Relaxed crystal structures

W2TeSe2S (P3m1), relaxed in r2SCAN+rVV10:
{"group": "P3m1", "cell": {"a": 3.322, "c": 13.235}, "sites": [["W", "1b", "1/3", "2/3", 0], ["Se", "1c", "2/3", "1/3", 0.1254], ["Se", "1c", "2/3", "1/3", 0.8749], ["W", "1c", "2/3", "1/3", 0.4747], ["S", "1b", "1/3", "2/3", 0.3626], ["Te", "1b", "1/3", "2/3", 0.6189]]}

HfZrSe2S2 (P3m1), relaxed in r2SCAN+rVV10:
{"group": "P3m1", "cell": {"a": 3.711, "c": 12.078}, "sites": [["Zr", "1a", 0, 0, 0], ["S", "1b", "1/3", "2/3", 0.1158], ["Se", "1c", "2/3", "1/3", 0.8653], ["Hf", "1a", 0, 0, 0.4996], ["S", "1b", "1/3", "2/3", 0.6136], ["Se", "1c", "2/3", "1/3", 0.3672]]}

WMoSe2S2 (P-6m2), relaxed in r2SCAN+rVV10:
{"group": "P-6m2", "cell": {"a": 3.236, "c": 12.95}, "sites": [["Mo", "1a", 0, 0, 0], ["Se", "2h", "1/3", "2/3", 0.1298], ["W", "1b", 0, 0, 0.5], ["S", "2i", "2/3", "1/3", 0.381]]}

WMoSe2S2 (P3m1), relaxed in r2SCAN+rVV10:
{"group": "P3m1", "cell": {"a": 3.236, "c": 12.763}, "sites": [["Mo", "1b", "1/3", "2/3", 0], ["Se", "1c", "2/3", "1/3", 0.1327], ["S", "1c", "2/3", "1/3", 0.8807], ["W", "1c", "2/3", "1/3", 0.5003], ["S", "1b", "1/3", "2/3", 0.3806], ["Se", "1b", "1/3", "2/3", 0.6335]]}

Cu2SiTeSe2 (Cc), relaxed in r2SCAN+rVV10:
{"group": "Cc", "cell": {"a": 6.802, "b": 11.936, "c": 6.888, "beta": 108.61}, "sites": [["Cu", "4a", 0, 0.0846, 0], ["Cu", "4a", 0.0376, 0.2433, 0.5033], ["Si", "4a", 0.0513, 0.4072, 0.0382], ["Se", "4a", 0.4028, 0.4158, 0.1337], ["Te", "4a", 0.4, 0.0859, 0.1431], ["Se", "4a", 0.4085, 0.2463, 0.6374]]}

WMoSe2S2 (Pmma), relaxed in r2SCAN+rVV10:
{"group": "Pmma", "cell": {"a": 12.844, "b": 3.235, "c": 5.601}, "sites": [["Mo", "2e", 0.25, 0, 0.3452], ["W", "2f", 0.25, 0.5, 0.8361], ["S", "4i", 0.1298, 0, 0.6749], ["Se", "4j", 0.1193, 0.5, 0.1737]]}
